Relaxed crystal structures

Cu2In2SeS3 (C2), relaxed in r2SCAN:
{"group": "C2", "cell": {"a": 12.557, "b": 5.592, "c": 5.583, "beta": 116.31}, "sites": [["Cu", "4c", 0.1323, 0, 0.3974], ["In", "4c", 0.1264, 0.4801, 0.8718], ["Se", "2a", 0, 0.7721, 0], ["S", "2b", 0, 0.2084, 0.5], ["S", "4c", 0.2498, 0.7368, 0.7238]]}

Cu3Se2S (Cmcm), relaxed in r2SCAN:
{"group": "Cmcm", "cell": {"a": 3.837, "b": 6.811, "c": 16.946}, "sites": [["Cu", "4c", 0, 0.096, 0.25], ["Cu", "8f", 0, 0.1558, 0.6175], ["Se", "8f", 0, 0.4882, 0.5703], ["S", "4c", 0, 0.7688, 0.25]]}

Cu2InSe3 (Cc), relaxed in r2SCAN:
{"group": "Cc", "cell": {"a": 6.994, "b": 12.052, "c": 6.929, "beta": 109.22}, "sites": [["Cu", "4a", 0, 0.0812, 0], ["Cu", "4a", 0.0129, 0.2465, 0.5012], ["In", "4a", 0.0154, 0.409, 0.0127], ["Se", "4a", 0.3678, 0.0934, 0.1118], ["Se", "4a", 0.3726, 0.2653, 0.6378], ["Se", "4a", 0.4084, 0.4163, 0.1377]]}

Cu2InSe3 (Cc), relaxed in r2SCANh:
{"group": "Cc", "cell": {"a": 7, "b": 12.017, "c": 6.925, "beta": 109.49}, "sites": [["Cu", "4a", 0, 0.0811, 0], ["Cu", "4a", 0.0131, 0.2467, 0.501], ["In", "4a", 0.016, 0.4091, 0.0121], ["Se", "4a", 0.3688, 0.0927, 0.1121], ["Se", "4a", 0.3736, 0.2644, 0.6365], ["Se", "4a", 0.407, 0.4161, 0.1369]]}

CuInSeS (Cc), relaxed in r2SCAN:
{"group": "Cc", "cell": {"a": 8.007, "b": 8.007, "c": 6.96, "beta": 125.18}, "sites": [["Cu", "4a", 0.011, 0.8595, 0], ["In", "4a", 0.4906, 0.8793, -0.0009], ["S", "4a", 0.3597, 0.8623, 0.25], ["Se", "4a", 0.8883, 0.8916, 0.2487]]}
